Relaxed structures: I4/mmm Sr2ZnN2(001) on P-4m2 InGaSb2(001) [zincblende (100)]

5 cells of Sr2ZnN2(001) on 4 of InGaSb2(001), with [120] along [010]; the film is strained by +3.5% and +3.5% in the plane and −1.2% along its normal. The learned potential PET-MAD placed the film on the substrate, for up to three pairs of terminations. DFT then relaxed up to 6 Å on each side of the interface, with the rest of the substrate held and the rest of the film rigid, and the same atoms of each slab alone.

The strained slab of I4/mmm Sr2ZnN2(001) alone (40 N, 40 Sr and 20 Zn atoms), relaxed in r2SCAN+rVV10:
100
Lattice="0 8.8893 0 -8.8893 0 0 0 0 38.4" pbc="T T F"
Sr -0.9 1.468 7.72
Sr -6.234 3.246 7.72
Sr -2.678 5.024 7.72
Sr -8.012 6.802 7.72
Sr -4.456 8.58 7.72
N -7.126 0.579 7.911
N -3.571 2.357 7.911
N -0.015 4.135 7.911
N -5.348 5.912 7.911
N -1.793 7.69 7.911
Zn -7.125 0.579 9.734
Zn -3.57 2.357 9.734
Zn -0.014 4.135 9.734
Zn -5.348 5.913 9.734
Zn -1.792 7.691 9.734
N -7.126 0.579 11.555
N -3.57 2.357 11.555
N -0.014 4.135 11.555
N -5.348 5.913 11.555
N -1.792 7.691 11.555
Sr -0.902 1.469 11.737
Sr -6.236 3.247 11.737
Sr -2.68 5.024 11.737
Sr -8.013 6.802 11.737
Sr -4.458 8.58 11.737
Sr -7.125 0.581 14.036
Sr -3.569 2.358 14.036
Sr -0.013 4.136 14.036
Sr -5.347 5.914 14.036
Sr -1.791 7.692 14.036
N -0.903 1.468 14.216
N -6.236 3.246 14.216
N -2.681 5.024 14.216
N -8.014 6.801 14.216
N -4.458 8.579 14.216
Zn -0.902 1.469 16.041
Zn -6.235 3.247 16.041
Zn -2.68 5.024 16.041
Zn -8.013 6.802 16.041
Zn -4.458 8.58 16.041
N -0.901 1.468 17.866
N -6.235 3.246 17.866
N -2.679 5.024 17.866
N -8.013 6.802 17.866
N -4.457 8.58 17.866
Sr -7.124 0.58 18.045
Sr -3.568 2.358 18.045
Sr -0.012 4.136 18.045
Sr -5.346 5.914 18.045
Sr -1.79 7.692 18.045
Sr -0.902 1.469 20.352
Sr -6.236 3.247 20.352
Sr -2.68 5.025 20.352
Sr -8.014 6.803 20.352
Sr -4.458 8.581 20.352
N -7.125 0.579 20.532
N -3.57 2.357 20.532
N -0.014 4.135 20.532
N -5.347 5.912 20.532
N -1.792 7.69 20.532
Zn -7.124 0.58 22.357
Zn -3.569 2.358 22.357
Zn -0.013 4.135 22.357
Zn -5.346 5.913 22.357
Zn -1.791 7.691 22.357
N -7.124 0.58 24.182
N -3.568 2.357 24.182
N -0.013 4.135 24.182
N -5.346 5.913 24.182
N -1.79 7.691 24.182
Sr -0.901 1.469 24.361
Sr -6.235 3.247 24.361
Sr -2.679 5.025 24.361
Sr -8.013 6.803 24.361
Sr -4.457 8.581 24.361
Sr -7.127 0.58 26.662
Sr -3.571 2.357 26.662
Sr -0.016 4.135 26.662
Sr -5.349 5.913 26.662
Sr -1.794 7.691 26.662
N -0.901 1.466 26.834
N -6.235 3.244 26.834
N -2.679 5.022 26.834
N -8.013 6.8 26.834
N -4.457 8.578 26.834
Zn -0.897 1.468 28.658
Zn -6.231 3.245 28.658
Zn -2.675 5.023 28.658
Zn -8.008 6.801 28.658
Zn -4.453 8.579 28.658
N -0.894 1.466 30.478
N -6.227 3.244 30.478
N -2.672 5.022 30.478
N -8.005 6.8 30.478
N -4.449 8.578 30.478
Sr -7.114 0.58 30.721
Sr -3.558 2.357 30.721
Sr -0.003 4.135 30.721
Sr -5.336 5.913 30.721
Sr -1.781 7.691 30.721

The interface (16 Ga, 16 In, 40 N, 32 Sb, 40 Sr and 20 Zn atoms), relaxed in r2SCAN+rVV10:
164
Lattice="0 8.8893 0 -8.8893 0 0 0 0 64" pbc="T T F"
In -0.002 0.01 7.747
In -4.447 4.455 7.747
Sb -4.446 1.781 7.897
Sb -0.004 2.684 7.898
Sb -0.002 6.226 7.897
Sb -4.448 7.129 7.898
Ga -6.671 2.226 9.441
Ga -2.228 2.229 9.443
Ga -6.673 6.673 9.443
Ga -2.226 6.671 9.441
Sb -6.689 0.006 10.97
Sb -2.2 0.004 10.969
Sb -6.644 4.449 10.969
Sb -2.244 4.451 10.97
In -4.445 0 12.668
In 0 0 12.668
In -4.445 4.445 12.668
In 0 4.445 12.668
Sb -4.445 2.222 14.375
Sb 0 2.222 14.375
Sb -4.445 6.667 14.375
Sb 0 6.667 14.375
Ga -6.667 2.222 15.862
Ga -2.222 2.222 15.862
Ga -6.667 6.667 15.862
Ga -2.222 6.667 15.862
Sb -6.667 0 17.348
Sb -2.222 0 17.348
Sb -6.667 4.445 17.348
Sb -2.222 4.445 17.348
In -4.445 0 19.056
In 0 0 19.056
In -4.445 4.445 19.056
In 0 4.445 19.056
Sb -4.445 2.222 20.763
Sb 0 2.222 20.763
Sb -4.445 6.667 20.763
Sb 0 6.667 20.763
Ga -6.667 2.222 22.25
Ga -2.222 2.222 22.25
Ga -6.667 6.667 22.25
Ga -2.222 6.667 22.25
Sb -6.667 0 23.737
Sb -2.222 0 23.737
Sb -6.667 4.445 23.737
Sb -2.222 4.445 23.737
In -4.445 0 25.444
In 0 0 25.444
In -4.445 4.445 25.444
In 0 4.445 25.444
Sb -4.35 6.681 27.072
Sb -0.003 6.652 27.087
Sb -4.436 2.213 27.242
Sb -0.096 2.233 27.187
Ga -6.596 6.527 28.422
Ga -6.756 2.217 28.64
Ga -2.194 6.751 28.621
Ga -2.23 2.34 28.858
Sb -7.096 8.66 30.002
Sb -6.245 4.443 30.075
Sb -2.002 8.853 30.305
Sb -2.273 4.73 30.361
In -8.46 5.917 31.163
In -4.64 8.216 31.276
Sr -3.492 2.019 33.055
Sr -0.056 3.285 33.078
Sr -7.521 0.002 33.249
Sr -5.515 5.049 33.21
Sr -2.141 6.781 33.195
N -8.362 6.171 33.315
N -4.748 7.703 33.32
N -6.487 2.555 33.54
N -1.099 1.067 33.601
N -3.027 4.41 33.647
Zn -8.255 6.074 35.16
Zn -4.681 7.837 35.163
Zn -6.412 2.492 35.34
Zn -1.122 0.809 35.376
Zn -2.886 4.304 35.426
N -8.187 6.033 36.974
N -4.646 7.82 36.977
N -1.081 0.649 37.18
N -6.397 2.475 37.16
N -2.826 4.243 37.221
Sr -3.759 1.61 37.284
Sr -0.205 3.368 37.277
Sr -5.531 5.13 37.275
Sr -1.972 6.952 37.279
Sr -7.321 8.736 37.283
Sr -1.086 0.708 39.593
Sr -6.419 2.486 39.593
Sr -2.863 4.264 39.593
Sr -8.197 6.042 39.593
Sr -4.641 7.82 39.593
N -3.753 1.596 39.773
N -0.197 3.374 39.773
N -5.531 5.152 39.773
N -1.975 6.929 39.773
N -7.309 8.707 39.773
Zn -3.752 1.597 41.598
Zn -0.197 3.374 41.598
Zn -5.53 5.152 41.598
Zn -1.974 6.93 41.598
Zn -7.308 8.708 41.598
N -3.752 1.596 43.423
N -0.196 3.374 43.423
N -5.53 5.152 43.423
N -1.974 6.93 43.423
N -7.307 8.708 43.423
Sr -1.085 0.708 43.603
Sr -6.418 2.486 43.603
Sr -2.863 4.264 43.603
Sr -8.196 6.042 43.603
Sr -4.641 7.82 43.603
Sr -3.752 1.597 45.91
Sr -0.197 3.375 45.91
Sr -5.53 5.153 45.91
Sr -1.974 6.931 45.91
Sr -7.308 8.709 45.91
N -1.086 0.707 46.09
N -6.42 2.485 46.09
N -2.864 4.263 46.09
N -8.198 6.04 46.09
N -4.642 7.818 46.09
Zn -1.085 0.708 47.915
Zn -6.419 2.486 47.915
Zn -2.863 4.263 47.915
Zn -8.197 6.041 47.915
Zn -4.641 7.819 47.915
N -1.085 0.708 49.74
N -6.418 2.485 49.74
N -2.863 4.263 49.74
N -8.196 6.041 49.74
N -4.641 7.819 49.74
Sr -3.752 1.597 49.919
Sr -0.196 3.375 49.919
Sr -5.529 5.153 49.919
Sr -1.974 6.931 49.919
Sr -7.307 8.709 49.919
Sr -1.088 0.707 52.219
Sr -6.422 2.485 52.219
Sr -2.866 4.263 52.219
Sr -8.2 6.041 52.219
Sr -4.644 7.819 52.219
N -3.751 1.594 52.392
N -0.196 3.372 52.392
N -5.529 5.15 52.392
N -1.974 6.928 52.392
N -7.307 8.706 52.392
Zn -3.747 1.595 54.215
Zn -0.192 3.373 54.215
Zn -5.525 5.151 54.215
Zn -1.969 6.929 54.215
Zn -7.303 8.707 54.215
N -3.744 1.594 56.036
N -0.188 3.372 56.036
N -5.522 5.15 56.036
N -1.966 6.928 56.036
N -7.3 8.706 56.036
Sr -1.075 0.708 56.279
Sr -6.409 2.485 56.279
Sr -2.853 4.263 56.279
Sr -8.187 6.041 56.279
Sr -4.631 7.819 56.279
